Relaxed structures from a DFT study of Fe on Cu's site at the 1/2⟨110⟩ edge dislocation in Cu (Fm-3m)

They can include metastable forms and reference structures, such as a clean host or a free molecule. Learned potentials proposed many of the starting structures, and made any amorphous part.

The defect in the perfect supercell (Cu287Fe, net moment 2.7 μB), relaxed in PBEsol with the first 48 atoms held:
288
Lattice="20.1574 0 0 10.0787 18.5157 0 0 0 8.7284" pbc="T T T"
Cu 5.039 6.172 0
Cu 7.559 6.172 0
Cu 10.079 6.172 0
Cu 12.598 6.172 0
Cu 8.819 2.057 0.727
Cu 16.378 8.229 0.727
Cu 18.898 8.229 0.727
Cu 21.417 8.229 0.727
Cu 18.898 14.401 0.727
Cu 7.559 4.115 1.455
Cu 10.079 4.115 1.455
Cu 17.638 10.287 1.455
Cu 20.157 10.287 1.455
Cu 8.819 0 2.182
Cu 6.299 6.172 2.182
Cu 8.819 6.172 2.182
Cu 11.339 6.172 2.182
Cu 18.898 12.344 2.182
Cu 15.118 8.229 2.91
Cu 17.638 8.229 2.91
Cu 20.157 8.229 2.91
Cu 22.677 8.229 2.91
Cu 8.819 4.115 3.637
Cu 18.898 10.287 3.637
Cu 5.039 6.172 4.364
Cu 7.559 6.172 4.364
Cu 10.079 6.172 4.364
Cu 12.598 6.172 4.364
Cu 8.819 2.057 5.092
Cu 16.378 8.229 5.092
Cu 18.898 8.229 5.092
Cu 21.417 8.229 5.092
Cu 18.898 14.401 5.092
Cu 7.559 4.115 5.819
Cu 10.079 4.115 5.819
Cu 17.638 10.287 5.819
Cu 20.157 10.287 5.819
Cu 8.819 0 6.546
Cu 6.299 6.172 6.546
Cu 8.819 6.172 6.546
Cu 11.339 6.172 6.546
Cu 18.898 12.344 6.546
Cu 15.118 8.229 7.274
Cu 17.638 8.229 7.274
Cu 20.157 8.229 7.274
Cu 22.677 8.229 7.274
Cu 8.819 4.115 8.001
Cu 18.898 10.287 8.001
Cu 0 0.002 0.001
Cu 2.521 0 0.001
Cu 5.04 0 0
Cu 7.559 0 0
Cu 10.079 0 0
Cu 12.598 0 0
Cu 15.117 0 0.001
Cu 17.638 0.001 0.001
Cu 15.118 6.171 0
Cu 17.638 6.172 0
Cu 20.157 6.172 0
Cu 22.677 6.171 -0.001
Cu 7.56 12.344 0.001
Cu 10.079 12.343 0.001
Cu 12.599 12.344 -0.001
Cu 15.119 12.344 0
Cu 17.639 12.344 0
Cu 20.158 12.344 0
Cu 22.677 12.344 0
Cu 1.262 2.061 0.729
Cu 3.78 2.058 0.728
Cu 6.299 2.057 0.728
Cu 11.338 2.057 0.728
Cu 13.857 2.057 0.727
Cu 16.375 2.06 0.729
Cu 18.897 2.059 0.727
Cu 6.299 8.23 0.728
Cu 8.819 8.229 0.728
Cu 11.338 8.23 0.728
Cu 13.859 8.228 0.727
Cu 23.936 8.228 0.728
Cu 8.82 14.402 0.726
Cu 11.34 14.401 0.727
Cu 13.859 14.402 0.727
Cu 16.379 14.401 0.727
Cu 21.418 14.401 0.727
Cu 23.938 14.401 0.727
Cu 26.457 14.401 0.727
Cu 2.521 4.117 1.455
Cu 5.039 4.114 1.455
Cu 12.598 4.114 1.455
Cu 15.116 4.117 1.456
Cu 17.637 4.115 1.455
Cu 20.157 4.115 1.455
Cu 7.559 10.287 1.455
Cu 10.079 10.287 1.455
Cu 12.599 10.286 1.454
Cu 15.118 10.287 1.455
Cu 22.677 10.287 1.455
Cu 25.197 10.286 1.454
Cu 10.08 16.459 1.455
Cu 12.601 16.459 1.452
Cu 15.119 16.459 1.456
Cu 17.638 16.459 1.454
Cu 20.158 16.458 1.454
Cu 22.677 16.458 1.456
Cu 25.195 16.458 1.452
Cu 27.719 16.458 1.455
Cu 1.261 0.001 2.183
Cu 3.78 0.001 2.182
Cu 6.299 0.001 2.182
Cu 11.338 0 2.182
Cu 13.858 0 2.183
Cu 16.377 0 2.183
Cu 18.897 0.001 2.182
Cu 3.78 6.173 2.183
Cu 13.857 6.173 2.183
Cu 16.378 6.172 2.182
Cu 18.898 6.173 2.181
Cu 21.417 6.172 2.182
Cu 8.819 12.342 2.185
Cu 11.339 12.344 2.182
Cu 13.859 12.345 2.181
Cu 16.379 12.344 2.182
Cu 21.417 12.344 2.182
Cu 23.938 12.344 2.181
Cu 26.457 12.344 2.182
Cu 2.52 2.058 2.909
Cu 5.04 2.058 2.91
Cu 7.559 2.058 2.91
Cu 10.078 2.058 2.909
Cu 12.598 2.057 2.91
Cu 15.117 2.057 2.909
Cu 17.637 2.057 2.909
Cu 20.157 2.057 2.909
Cu 5.04 8.23 2.91
Cu 7.559 8.229 2.909
Cu 10.079 8.229 2.909
Cu 12.598 8.23 2.91
Cu 10.079 14.402 2.909
Cu 12.599 14.402 2.909
Cu 15.119 14.401 2.909
Cu 17.638 14.401 2.91
Cu 20.158 14.401 2.909
Cu 22.677 14.401 2.909
Cu 25.197 14.401 2.909
Cu 27.717 14.401 2.909
Cu 3.779 4.114 3.637
Cu 6.299 4.115 3.637
Cu 11.338 4.115 3.637
Cu 13.858 4.114 3.638
Cu 16.378 4.114 3.637
Cu 18.897 4.117 3.635
Cu 21.417 4.114 3.636
Cu 6.3 10.287 3.637
Cu 8.819 10.284 3.638
Cu 11.339 10.287 3.637
Cu 13.859 10.287 3.636
Cu 16.378 10.286 3.637
Cu 21.417 10.286 3.637
Cu 23.937 10.287 3.636
Cu 11.343 16.459 3.637
Cu 13.858 16.459 3.637
Cu 16.379 16.459 3.637
Cu 18.898 16.458 3.637
Cu 21.417 16.458 3.637
Cu 23.937 16.458 3.637
Cu 26.453 16.458 3.636
Cu 28.976 16.458 3.636
Cu 0 0 4.364
Cu 2.52 0 4.364
Cu 5.04 0 4.364
Cu 7.559 0 4.364
Cu 10.079 0 4.364
Cu 12.598 0 4.365
Cu 15.118 -0.001 4.364
Cu 17.637 0 4.364
Cu 15.118 6.171 4.364
Cu 17.638 6.172 4.364
Cu 20.157 6.172 4.364
Cu 22.677 6.171 4.364
Cu 7.559 12.344 4.364
Cu 10.08 12.344 4.364
Cu 12.599 12.344 4.364
Cu 15.119 12.344 4.363
Cu 17.638 12.344 4.364
Cu 20.158 12.344 4.364
Cu 22.677 12.343 4.363
Cu 25.197 12.343 4.364
Cu 1.26 2.057 5.091
Cu 3.779 2.057 5.092
Cu 6.3 2.057 5.092
Cu 11.338 2.057 5.092
Cu 13.858 2.056 5.092
Cu 16.377 2.057 5.092
Cu 18.897 2.059 5.088
Cu 6.299 8.229 5.092
Cu 8.819 8.228 5.092
Cu 11.338 8.229 5.091
Cu 13.859 8.229 5.091
Cu 23.936 8.228 5.091
Cu 8.819 14.4 5.091
Cu 11.339 14.401 5.09
Cu 13.859 14.401 5.091
Cu 16.378 14.401 5.091
Cu 21.418 14.401 5.091
Cu 23.936 14.4 5.091
Cu 26.456 14.4 5.09
Cu 2.52 4.115 5.819
Cu 5.039 4.114 5.819
Cu 12.598 4.114 5.819
Cu 15.117 4.115 5.82
Cu 17.637 4.114 5.818
Cu 20.157 4.114 5.819
Cu 7.559 10.286 5.819
Cu 10.079 10.287 5.819
Cu 12.601 10.284 5.818
Cu 15.119 10.287 5.819
Cu 22.677 10.287 5.819
Cu 25.195 10.284 5.818
Cu 10.076 16.459 5.818
Cu 12.6 16.459 5.821
Cu 15.118 16.459 5.817
Cu 17.638 16.459 5.819
Cu 20.158 16.458 5.819
Cu 22.677 16.458 5.818
Cu 25.194 16.458 5.821
Cu 27.715 16.458 5.818
Cu 1.26 0 6.546
Cu 3.779 0 6.547
Cu 6.299 0 6.546
Cu 11.338 0 6.547
Cu 13.858 0 6.547
Cu 16.376 0 6.546
Cu 18.897 0 6.547
Cu 3.78 6.173 6.546
Cu 13.858 6.173 6.546
Cu 16.378 6.172 6.546
Cu 18.898 6.172 6.546
Cu 21.417 6.171 6.546
Cu 8.819 12.342 6.546
Cu 11.341 12.341 6.545
Cu 13.86 12.344 6.546
Cu 16.378 12.344 6.546
Cu 21.418 12.344 6.546
Cu 23.937 12.344 6.546
Cu 26.455 12.34 6.545
Cu 2.519 2.057 7.274
Cu 5.039 2.058 7.274
Cu 7.559 2.058 7.274
Cu 10.078 2.058 7.274
Cu 12.598 2.057 7.274
Cu 15.118 2.057 7.274
Cu 17.637 2.058 7.273
Cu 20.157 2.057 7.273
Cu 5.04 8.23 7.274
Cu 7.559 8.229 7.273
Cu 10.079 8.229 7.274
Cu 12.598 8.23 7.274
Cu 10.079 14.4 7.272
Cu 12.6 14.401 7.272
Cu 15.118 14.401 7.273
Cu 17.638 14.401 7.274
Cu 20.158 14.401 7.274
Cu 22.677 14.401 7.274
Cu 25.196 14.401 7.273
Cu 27.716 14.4 7.272
Cu 3.78 4.115 8.001
Cu 6.299 4.115 8.001
Cu 11.338 4.115 8.001
Cu 13.858 4.115 8.002
Cu 16.378 4.114 8.001
Cu 18.898 4.116 8.001
Cu 21.417 4.114 8.001
Cu 6.3 10.287 8.001
Cu 8.819 10.285 8.001
Cu 11.339 10.287 8.001
Cu 13.859 10.286 8.001
Cu 16.378 10.286 8.001
Cu 21.417 10.286 8.001
Cu 23.937 10.286 8.001
Cu 11.338 16.458 8.002
Cu 13.863 16.459 8.001
Cu 16.38 16.459 8.001
Cu 18.898 16.458 8.001
Cu 21.416 16.458 8.001
Cu 23.932 16.458 8.001
Cu 26.457 16.459 8
Fe 28.976 16.459 8
Cu 25.197 12.344 8.727
